Relaxed structures: R-3c AlF3(10-14) on Fm-3m GeTe(110)

3 cells of AlF3(10-14) on 4 of GeTe(110), with [3-2-1-1] along [1-10]; the film is strained by +1.2% and −0.9% in the plane and −0.5% along its normal. The learned potential PET-MAD placed the film on the substrate, for up to three pairs of terminations. DFT then relaxed up to 6 Å on each side of the interface, with the rest of the substrate held and the rest of the film rigid, and the same atoms of each slab alone.

The interface (48 Al, 144 F, 44 Ge and 44 Te atoms), relaxed in r2SCAN+rVV10:
280
Lattice="8.4071 0 0 0 11.8895 0 0 0 57.6" pbc="T T F"
Te 0.003 2.885 7.299
Te 4.206 2.885 7.299
Te 0.003 8.83 7.299
Te 4.206 8.83 7.299
Ge 0.003 0.172 7.593
Ge 4.207 0.172 7.593
Ge 0.003 6.117 7.593
Ge 4.207 6.117 7.593
Ge 2.106 3.04 9.187
Ge 6.309 3.04 9.187
Ge 2.106 8.985 9.187
Ge 6.309 8.985 9.187
Te 2.105 5.878 9.429
Te 6.308 5.878 9.429
Te 2.105 11.822 9.429
Te 6.308 11.822 9.429
Te 0 2.919 11.63
Te 4.203 2.919 11.63
Te 0 8.864 11.63
Te 4.203 8.864 11.63
Ge 0.002 0.193 11.713
Ge 4.206 0.193 11.713
Ge 0.002 6.138 11.713
Ge 4.206 6.138 11.713
Te 2.102 0 13.665
Te 6.305 0 13.665
Ge 2.102 2.972 13.665
Ge 6.305 2.972 13.665
Te 2.102 5.945 13.665
Te 6.305 5.945 13.665
Ge 2.102 8.917 13.665
Ge 6.305 8.917 13.665
Ge 0 0 15.767
Ge 4.204 0 15.767
Te 0 2.972 15.767
Te 4.204 2.972 15.767
Ge 0 5.945 15.767
Ge 4.204 5.945 15.767
Te 0 8.917 15.767
Te 4.204 8.917 15.767
Te 2.102 0 17.869
Te 6.305 0 17.869
Ge 2.102 2.972 17.869
Ge 6.305 2.972 17.869
Te 2.102 5.945 17.869
Te 6.305 5.945 17.869
Ge 2.102 8.917 17.869
Ge 6.305 8.917 17.869
Ge 0 0 19.971
Ge 4.204 0 19.971
Te 0 2.972 19.971
Te 4.204 2.972 19.971
Ge 0 5.945 19.971
Ge 4.204 5.945 19.971
Te 0 8.917 19.971
Te 4.204 8.917 19.971
Te 2.102 0 22.073
Te 6.305 0 22.073
Ge 2.102 2.972 22.073
Ge 6.305 2.972 22.073
Te 2.102 5.945 22.073
Te 6.305 5.945 22.073
Ge 2.102 8.917 22.073
Ge 6.305 8.917 22.073
Ge 4.197 0.194 24.032
Ge 8.396 0.182 24.031
Ge 0.019 6.131 24.043
Te 4.165 2.921 24.148
Ge 4.224 6.142 24.054
Te 4.233 8.872 24.141
Te 8.361 2.918 24.199
Te 0.047 8.867 24.174
Te 2.175 5.882 26.288
Te 6.265 5.889 26.293
Te 2.073 11.828 26.289
Te 6.238 11.837 26.282
Ge 2.032 3.043 26.55
Ge 6.318 3.046 26.519
Ge 2.104 8.994 26.525
Ge 6.412 9.006 26.538
Ge 8.351 0.152 28.089
Ge 0.037 6.107 28.072
Ge 4.148 0.103 28.163
Ge 4.231 6.089 28.234
Te 4.108 2.786 28.485
Te 8.33 2.884 28.476
Te 0.084 8.864 28.489
Te 4.35 8.863 28.455
F 1.813 5.294 29.827
F 6.637 6.428 29.83
F 6.157 0.418 30.034
F 1.699 0.089 30.106
F 4.564 4.711 30.817
F 2.697 7.844 30.753
Al 6.845 0.998 31.447
F 5.83 2.481 31.434
Al 4.159 3.186 31.439
F 2.385 3.511 31.447
Al 1.469 5.05 31.444
F 0.139 6.254 31.425
Al 3.929 8.785 31.433
F 2.969 10.296 31.357
Al 1.339 11.004 31.429
F 8.03 11.516 31.419
Al 6.816 6.763 31.46
F 5.213 7.541 31.511
F 3.642 1.599 32.308
F 8.066 1.961 32.323
F 0.805 9.539 32.318
F 5.204 9.89 32.285
F 6.409 5.426 32.48
F 2.557 5.898 32.493
F 7.312 7.943 32.707
F 0.469 4.273 32.752
F 1.68 0.057 32.864
F 6.048 0.335 32.853
F 4.398 3.855 33.115
F 3.36 8.357 33.088
Al 2.867 0.973 33.846
Al 0.025 8.853 33.821
F 7.279 10.217 33.811
Al 5.583 10.779 33.827
F 1.729 2.352 33.867
Al 0.029 2.898 33.854
F 6.745 3.453 33.927
F 1.128 7.454 33.856
F 3.922 11.42 33.859
Al 5.605 4.846 33.969
F 4.524 6.279 33.961
Al 2.838 6.891 33.955
F 7.945 1.482 34.872
F 4.019 1.874 34.877
F 2.327 5.445 34.895
F 6.824 5.8 34.899
F 5.115 9.394 34.872
F 1.157 9.811 34.857
F 2.053 0.271 35.343
F 0.389 3.868 35.335
F 7.619 8.172 35.299
F 5.997 11.767 35.326
F 4.851 4.271 35.471
F 3.126 7.803 35.462
Al 7.146 0.835 36.374
F 6.038 2.239 36.372
Al 4.346 2.815 36.374
F 2.654 3.395 36.38
Al 1.541 4.798 36.374
F 0.433 6.202 36.372
Al 7.148 6.778 36.374
F 5.456 7.358 36.38
Al 4.343 8.761 36.374
F 3.236 10.165 36.372
Al 1.543 10.741 36.374
F 8.258 11.321 36.38
F 3.852 1.392 37.371
F 8.319 1.773 37.371
F 6.655 5.355 37.371
F 2.714 5.736 37.371
F 1.05 9.318 37.371
F 5.517 9.699 37.371
F 6.354 0.198 37.861
F 4.689 3.772 37.861
F 0.749 4.161 37.861
F 7.491 7.735 37.861
F 3.552 8.124 37.861
F 1.886 11.698 37.861
Al 3.058 0.753 38.856
F 1.95 2.158 38.855
Al 0.257 2.733 38.856
F 6.973 3.313 38.862
Al 5.86 4.716 38.856
F 4.752 6.121 38.855
Al 3.06 6.696 38.856
F 1.368 7.276 38.862
Al 0.255 8.679 38.856
F 7.555 10.084 38.855
Al 5.862 10.659 38.856
F 4.17 11.24 38.862
F 8.171 1.31 39.853
F 4.231 1.691 39.853
F 2.567 5.273 39.853
F 7.033 5.654 39.853
F 5.369 9.236 39.853
F 1.429 9.617 39.853
F 2.266 0.116 40.343
F 0.6 3.69 40.343
F 5.068 4.079 40.343
F 3.403 7.653 40.343
F 7.871 8.043 40.343
F 6.205 11.617 40.343
Al 7.377 0.671 41.338
F 6.269 2.076 41.337
Al 4.576 2.651 41.338
F 2.885 3.232 41.345
Al 1.772 4.635 41.338
F 0.664 6.039 41.337
Al 7.379 6.615 41.338
F 5.687 7.195 41.345
Al 4.574 8.598 41.338
F 3.467 10.002 41.337
Al 1.774 10.578 41.338
F 0.082 11.158 41.345
F 4.083 1.228 42.336
F 0.143 1.609 42.336
F 6.886 5.192 42.336
F 2.945 5.573 42.336
F 1.281 9.155 42.336
F 5.748 9.536 42.336
F 6.585 0.035 42.825
F 4.92 3.609 42.825
F 0.98 3.998 42.825
F 7.722 7.572 42.825
F 3.783 7.961 42.825
F 2.117 11.535 42.825
Al 3.288 0.59 43.821
F 2.181 1.994 43.819
Al 0.488 2.57 43.821
F 7.204 3.15 43.827
Al 6.091 4.553 43.821
F 4.983 5.957 43.819
Al 3.291 6.533 43.821
F 1.599 7.113 43.827
Al 0.486 8.516 43.821
F 7.786 9.921 43.819
Al 6.093 10.496 43.821
F 4.401 11.076 43.827
F 8.388 1.134 44.806
F 4.472 1.544 44.812
F 2.783 5.097 44.806
F 7.274 5.507 44.812
F 5.586 9.06 44.806
F 1.67 9.47 44.812
F 0.817 3.503 45.334
F 5.317 3.934 45.333
F 3.619 7.466 45.334
F 8.119 7.897 45.333
F 6.422 11.429 45.334
F 2.515 11.861 45.333
Al 7.599 0.487 46.309
F 6.52 1.918 46.287
Al 4.825 2.505 46.31
F 3.119 3.051 46.289
Al 1.994 4.45 46.309
F 0.915 5.881 46.287
Al 7.627 6.468 46.31
F 5.922 7.014 46.289
Al 4.797 8.413 46.309
F 3.717 9.844 46.287
Al 2.022 10.431 46.31
F 0.317 10.977 46.289
F 4.39 1.075 47.281
F 0.4 1.371 47.281
F 7.192 5.039 47.281
F 3.203 5.334 47.281
F 1.588 9.002 47.281
F 6.005 9.297 47.281
F 5.147 3.409 47.863
F 1.247 3.846 47.864
F 7.949 7.372 47.863
F 4.049 7.809 47.864
F 2.345 11.335 47.863
F 6.852 11.772 47.864
F 2.434 1.829 48.616
F 7.446 2.972 48.615
F 5.236 5.792 48.616
F 1.841 6.935 48.615
F 8.038 9.755 48.616
F 4.643 10.898 48.615
Al 3.569 0.446 48.72
Al 0.719 2.355 48.721
Al 6.371 4.409 48.72
Al 3.521 6.318 48.721
Al 0.767 8.372 48.72
Al 6.324 10.281 48.721
F 4.154 0.886 50.198
F 0.496 1.651 50.196
F 6.956 4.849 50.198
F 3.298 5.614 50.196
F 1.352 8.812 50.198
F 6.101 9.577 50.196

The interface (48 Al, 144 F, 44 Ge and 44 Te atoms), relaxed in r2SCAN+rVV10:
280
Lattice="8.4071 0 0 0 11.8895 0 0 0 57.6" pbc="T T F"
Te 0.003 2.885 7.227
Te 4.206 2.885 7.227
Te 0.003 8.83 7.227
Te 4.206 8.83 7.227
Ge 0.003 0.172 7.52
Ge 4.207 0.172 7.52
Ge 0.003 6.117 7.52
Ge 4.207 6.117 7.52
Ge 2.106 3.04 9.114
Ge 6.309 3.04 9.114
Ge 2.106 8.985 9.114
Ge 6.309 8.985 9.114
Te 2.105 5.878 9.357
Te 6.308 5.878 9.357
Te 2.105 11.822 9.357
Te 6.308 11.822 9.357
Ge 0.002 0.193 11.64
Ge 4.206 0.193 11.64
Te 0 2.919 11.558
Te 4.203 2.919 11.558
Ge 0.002 6.138 11.64
Ge 4.206 6.138 11.64
Te 0 8.864 11.558
Te 4.203 8.864 11.558
Te 2.102 0 13.593
Te 6.305 0 13.593
Ge 2.102 2.972 13.593
Ge 6.305 2.972 13.593
Te 2.102 5.945 13.593
Te 6.305 5.945 13.593
Ge 2.102 8.917 13.593
Ge 6.305 8.917 13.593
Ge 0 0 15.695
Ge 4.204 0 15.695
Te 0 2.972 15.695
Te 4.204 2.972 15.695
Ge 0 5.945 15.695
Ge 4.204 5.945 15.695
Te 0 8.917 15.695
Te 4.204 8.917 15.695
Te 2.102 0 17.797
Te 6.305 0 17.797
Ge 2.102 2.972 17.797
Ge 6.305 2.972 17.797
Te 2.102 5.945 17.797
Te 6.305 5.945 17.797
Ge 2.102 8.917 17.797
Ge 6.305 8.917 17.797
Ge 0 0 19.899
Ge 4.204 0 19.899
Te 0 2.972 19.899
Te 4.204 2.972 19.899
Ge 0 5.945 19.899
Ge 4.204 5.945 19.899
Te 0 8.917 19.899
Te 4.204 8.917 19.899
Te 2.102 0 22
Te 6.305 0 22
Ge 2.102 2.972 22
Ge 6.305 2.972 22
Te 2.102 5.945 22
Te 6.305 5.945 22
Ge 2.102 8.917 22
Ge 6.305 8.917 22
Ge 4.197 0.208 23.96
Ge 8.394 0.196 23.962
Ge 0.02 6.147 23.971
Ge 4.225 6.156 23.985
Te 4.165 2.935 24.076
Te 8.36 2.934 24.127
Te 0.046 8.884 24.1
Te 4.233 8.889 24.067
Te 2.172 5.903 26.22
Te 6.268 5.909 26.226
Te 2.074 11.847 26.222
Te 6.233 11.857 26.215
Ge 2.112 9.017 26.448
Ge 2.032 3.064 26.484
Ge 6.316 3.066 26.454
Ge 6.411 9.028 26.464
Ge 8.35 0.172 28.02
Ge 0.037 6.121 28.008
Ge 4.145 0.13 28.099
Ge 4.23 6.112 28.163
Te 4.103 2.815 28.427
Te 8.33 2.901 28.414
Te 0.093 8.88 28.405
Te 4.349 8.89 28.381
F 1.817 5.355 29.758
F 6.637 6.462 29.776
F 1.708 0.131 30.028
F 6.154 0.466 29.979
F 4.575 4.778 30.745
F 2.7 7.895 30.692
F 2.98 10.347 31.282
F 8.05 11.589 31.345
Al 6.855 1.06 31.38
F 5.839 2.544 31.353
Al 4.17 3.251 31.367
F 2.395 3.58 31.379
Al 1.481 5.12 31.378
F 0.156 6.33 31.362
Al 6.83 6.822 31.398
F 5.227 7.598 31.441
Al 3.938 8.837 31.366
Al 1.355 11.063 31.364
F 3.657 1.669 32.243
F 5.213 9.935 32.229
F 8.088 2.006 32.261
F 0.829 9.596 32.25
F 6.407 5.487 32.413
F 2.574 5.971 32.42
F 7.329 8.003 32.645
F 0.481 4.343 32.685
F 1.693 0.12 32.796
F 6.059 0.398 32.788
F 4.411 3.926 33.04
F 3.385 8.416 33.028
F 7.291 10.269 33.748
Al 2.883 1.035 33.776
F 1.741 2.409 33.799
Al 0.042 2.963 33.783
F 1.15 7.517 33.789
Al 0.045 8.913 33.754
Al 5.595 10.839 33.762
F 3.931 11.476 33.799
F 6.758 3.522 33.865
Al 5.613 4.911 33.903
F 4.548 6.353 33.886
Al 2.858 6.951 33.889
F 7.96 1.546 34.8
F 4.032 1.945 34.803
F 2.335 5.512 34.83
F 6.826 5.868 34.833
F 5.122 9.448 34.796
F 1.184 9.864 34.791
F 7.629 8.237 35.227
F 2.073 0.332 35.273
F 0.399 3.94 35.262
F 6.001 11.827 35.267
F 4.872 4.338 35.411
F 3.136 7.867 35.396
Al 7.154 0.902 36.303
F 6.046 2.307 36.302
Al 4.354 2.882 36.303
F 2.662 3.462 36.31
Al 1.549 4.865 36.303
F 0.441 6.27 36.302
Al 7.156 6.845 36.303
F 5.464 7.426 36.31
Al 4.351 8.828 36.303
F 3.244 10.233 36.302
Al 1.551 10.809 36.303
F 8.266 11.389 36.31
F 3.86 1.459 37.301
F 8.327 1.84 37.301
F 6.663 5.422 37.301
F 2.722 5.803 37.301
F 1.058 9.386 37.301
F 5.525 9.766 37.301
F 6.362 0.265 37.79
F 4.697 3.839 37.79
F 0.757 4.228 37.79
F 7.499 7.803 37.79
F 3.56 8.191 37.79
F 1.894 11.766 37.79
Al 3.066 0.82 38.786
F 1.958 2.225 38.784
Al 0.266 2.8 38.786
F 6.981 3.381 38.792
Al 5.868 4.784 38.786
F 4.76 6.188 38.784
Al 3.068 6.764 38.786
F 1.376 7.344 38.792
Al 0.263 8.747 38.786
F 7.563 10.151 38.784
Al 5.87 10.727 38.786
F 4.178 11.307 38.792
F 8.179 1.378 39.783
F 4.239 1.759 39.783
F 2.575 5.341 39.783
F 7.041 5.722 39.783
F 5.377 9.304 39.783
F 1.437 9.685 39.783
F 2.274 0.184 40.273
F 0.609 3.758 40.273
F 5.077 4.147 40.273
F 3.411 7.721 40.273
F 7.879 8.11 40.273
F 6.213 11.684 40.273
Al 7.385 0.739 41.268
F 6.277 2.143 41.267
Al 4.585 2.719 41.268
F 2.893 3.299 41.274
Al 1.78 4.702 41.268
F 0.672 6.106 41.267
Al 7.387 6.682 41.268
F 5.695 7.262 41.274
Al 4.582 8.665 41.268
F 3.475 10.07 41.267
Al 1.782 10.645 41.268
F 0.09 11.225 41.274
F 4.091 1.296 42.265
F 0.151 1.677 42.265
F 6.894 5.259 42.265
F 2.953 5.64 42.265
F 1.289 9.222 42.265
F 5.756 9.603 42.265
F 6.593 0.102 42.755
F 4.928 3.676 42.755
F 0.988 4.065 42.755
F 7.73 7.639 42.755
F 3.791 8.028 42.755
F 2.125 11.602 42.755
F 2.189 2.062 43.749
F 4.991 6.025 43.749
F 7.794 9.988 43.749
Al 3.297 0.657 43.75
Al 0.496 2.637 43.75
F 7.212 3.217 43.757
Al 6.099 4.62 43.75
Al 3.299 6.6 43.75
F 1.607 7.181 43.757
Al 0.494 8.584 43.75
Al 6.101 10.563 43.75
F 4.409 11.144 43.757
F 8.406 1.202 44.739
F 4.48 1.601 44.748
F 2.801 5.165 44.739
F 7.282 5.564 44.748
F 5.603 9.129 44.739
F 1.678 9.527 44.748
F 2.524 0.043 45.267
F 0.841 3.572 45.26
F 5.326 4.007 45.267
F 3.643 7.535 45.26
F 8.129 7.97 45.267
F 6.446 11.498 45.26
Al 7.625 0.552 46.239
F 6.543 1.984 46.209
Al 4.842 2.565 46.238
F 3.136 3.104 46.214
Al 2.02 4.515 46.239
F 0.939 5.947 46.209
Al 7.644 6.528 46.238
F 5.938 7.067 46.214
Al 4.823 8.478 46.239
F 3.741 9.91 46.209
Al 2.04 10.491 46.238
F 0.333 11.03 46.214
F 4.402 1.136 47.224
F 0.409 1.431 47.238
F 7.205 5.099 47.224
F 3.211 5.394 47.238
F 1.6 9.062 47.224
F 6.014 9.357 47.238
F 5.145 3.469 47.792
F 1.275 3.932 47.798
F 7.948 7.432 47.792
F 4.078 7.895 47.798
F 2.343 11.395 47.792
F 6.88 11.859 47.798
F 2.429 1.883 48.517
F 7.436 3.022 48.518
F 5.232 5.846 48.517
F 1.832 6.985 48.518
F 8.034 9.809 48.517
F 4.634 10.948 48.518
Al 3.557 0.495 48.645
Al 0.733 2.461 48.648
Al 6.36 4.458 48.645
Al 3.535 6.424 48.648
Al 0.755 8.421 48.645
Al 6.338 10.387 48.648
F 4.031 0.83 50.187
F 0.607 2.008 50.216
F 6.834 4.793 50.187
F 3.409 5.971 50.216
F 1.229 8.756 50.187
F 6.212 9.934 50.216

The strained slab of R-3c AlF3(10-14) alone (48 Al and 144 F atoms), relaxed in r2SCAN+rVV10:
192
Lattice="8.4071 0 0 0 11.8895 0 0 0 33.6" pbc="T T F"
F 0.649 4.607 6.737
F 7.099 7.793 6.738
F 1.55 0.039 6.821
F 6.103 0.551 6.836
F 4.318 3.916 6.776
F 3.358 8.521 6.804
Al 6.809 1.075 8.226
Al 4.084 3.146 8.211
Al 1.235 5.053 8.204
Al 6.886 7.11 8.209
Al 4.023 9.019 8.221
Al 1.287 11.102 8.219
F 5.772 2.542 8.296
F 2.366 3.666 8.315
F 0.159 6.491 8.311
F 5.169 7.643 8.309
F 2.964 10.472 8.302
F 7.966 11.595 8.289
F 3.557 1.652 9.073
F 8.058 2.073 9.069
F 6.352 5.624 9.064
F 2.461 6.058 9.056
F 0.745 9.596 9.059
F 5.257 10.021 9.069
F 0.405 4.42 9.639
F 7.202 8.099 9.642
F 1.591 0.164 9.674
F 6.017 0.485 9.689
F 4.405 4.119 9.656
F 3.213 8.4 9.663
Al 2.8 1.056 10.625
F 1.673 2.449 10.64
Al 8.377 2.992 10.615
F 6.692 3.593 10.637
Al 5.608 5.016 10.622
F 4.479 6.408 10.646
Al 2.774 6.96 10.619
F 1.086 7.565 10.645
Al 8.404 8.986 10.616
F 7.284 10.383 10.646
Al 5.577 10.925 10.626
F 3.885 11.522 10.644
F 7.891 1.567 11.593
F 3.977 2.008 11.586
F 2.266 5.53 11.58
F 6.791 5.962 11.587
F 5.079 9.496 11.594
F 1.181 9.921 11.594
F 2.021 0.405 12.128
F 0.329 3.952 12.117
F 4.823 4.374 12.128
F 3.127 7.913 12.124
F 7.611 8.331 12.116
F 5.925 11.876 12.132
Al 7.113 0.95 13.101
F 6.006 2.354 13.099
Al 4.313 2.93 13.101
F 2.621 3.51 13.107
Al 1.509 4.913 13.101
F 0.401 6.317 13.099
Al 7.115 6.893 13.101
F 5.424 7.473 13.107
Al 4.311 8.876 13.101
F 3.203 10.28 13.099
Al 1.511 10.856 13.101
F 8.226 11.436 13.107
F 3.82 1.507 14.098
F 8.287 1.888 14.098
F 6.622 5.47 14.098
F 2.682 5.851 14.098
F 1.018 9.433 14.098
F 5.484 9.814 14.098
F 6.322 0.313 14.588
F 4.656 3.887 14.588
F 0.717 4.276 14.588
F 7.458 7.85 14.588
F 3.519 8.239 14.588
F 1.854 11.813 14.588
Al 3.025 0.868 15.583
F 1.918 2.273 15.582
Al 0.225 2.848 15.583
F 6.94 3.428 15.589
Al 5.827 4.831 15.583
F 4.72 6.236 15.582
Al 3.027 6.811 15.583
F 1.335 7.391 15.589
Al 0.223 8.794 15.583
F 7.522 10.199 15.582
Al 5.83 10.774 15.583
F 4.138 11.355 15.589
F 8.139 1.425 16.58
F 4.199 1.806 16.58
F 2.534 5.388 16.58
F 7.001 5.769 16.58
F 5.337 9.351 16.58
F 1.396 9.732 16.58
F 2.234 0.231 17.07
F 0.568 3.805 17.07
F 5.036 4.194 17.07
F 3.37 7.768 17.07
F 7.838 8.158 17.07
F 6.173 11.732 17.07
Al 7.344 0.786 18.065
F 6.237 2.191 18.064
Al 4.544 2.767 18.065
F 2.852 3.347 18.072
Al 1.739 4.75 18.065
F 0.632 6.154 18.064
Al 7.346 6.73 18.065
F 5.655 7.31 18.072
Al 4.542 8.713 18.065
F 3.434 10.117 18.064
Al 1.742 10.693 18.065
F 0.05 11.273 18.072
F 4.051 1.344 19.063
F 0.11 1.724 19.063
F 6.853 5.307 19.063
F 2.913 5.688 19.063
F 1.248 9.27 19.063
F 5.715 9.651 19.063
F 6.553 0.15 19.552
F 4.887 3.724 19.552
F 0.948 4.113 19.552
F 7.689 7.687 19.552
F 3.75 8.076 19.552
F 2.085 11.65 19.552
Al 3.256 0.705 20.547
F 2.148 2.109 20.546
Al 0.456 2.685 20.548
Al 6.058 4.668 20.547
F 4.951 6.072 20.546
Al 3.258 6.648 20.548
Al 0.454 8.631 20.547
F 7.753 10.036 20.546
Al 6.061 10.611 20.548
F 7.171 3.265 20.554
F 1.566 7.228 20.554
F 4.369 11.191 20.554
F 8.365 1.25 21.536
F 4.439 1.649 21.545
F 2.76 5.213 21.536
F 7.242 5.612 21.545
F 5.563 9.176 21.536
F 1.637 9.575 21.545
F 2.484 0.091 22.064
F 0.801 3.619 22.058
F 5.286 4.054 22.064
F 3.603 7.582 22.058
F 8.088 8.017 22.064
F 6.405 11.546 22.058
Al 7.585 0.6 23.036
F 6.503 2.032 23.007
Al 4.801 2.612 23.035
F 3.095 3.151 23.011
Al 1.98 4.563 23.036
F 0.898 5.995 23.007
Al 7.604 6.575 23.035
F 5.897 7.114 23.011
Al 4.782 8.526 23.036
F 3.701 9.958 23.007
Al 1.999 10.539 23.035
F 0.293 11.078 23.011
F 4.362 1.184 24.021
F 0.368 1.479 24.035
F 7.164 5.147 24.021
F 3.171 5.442 24.035
F 1.56 9.11 24.021
F 5.973 9.405 24.035
F 6.84 0.017 24.595
F 5.105 3.516 24.59
F 1.235 3.98 24.595
F 7.907 7.479 24.59
F 4.037 7.943 24.595
F 2.303 11.443 24.59
F 2.389 1.93 25.314
F 7.396 3.069 25.315
F 5.191 5.893 25.314
F 1.791 7.032 25.315
F 7.994 9.857 25.314
F 4.594 10.996 25.315
Al 3.517 0.543 25.443
Al 0.693 2.509 25.445
Al 6.319 4.506 25.443
Al 3.495 6.472 25.445
Al 0.715 8.469 25.443
Al 6.297 10.435 25.445
F 3.991 0.877 26.984
F 0.566 2.056 27.013
F 6.793 4.84 26.984
F 3.369 6.019 27.013
F 1.188 8.804 26.984
F 6.171 9.982 27.013
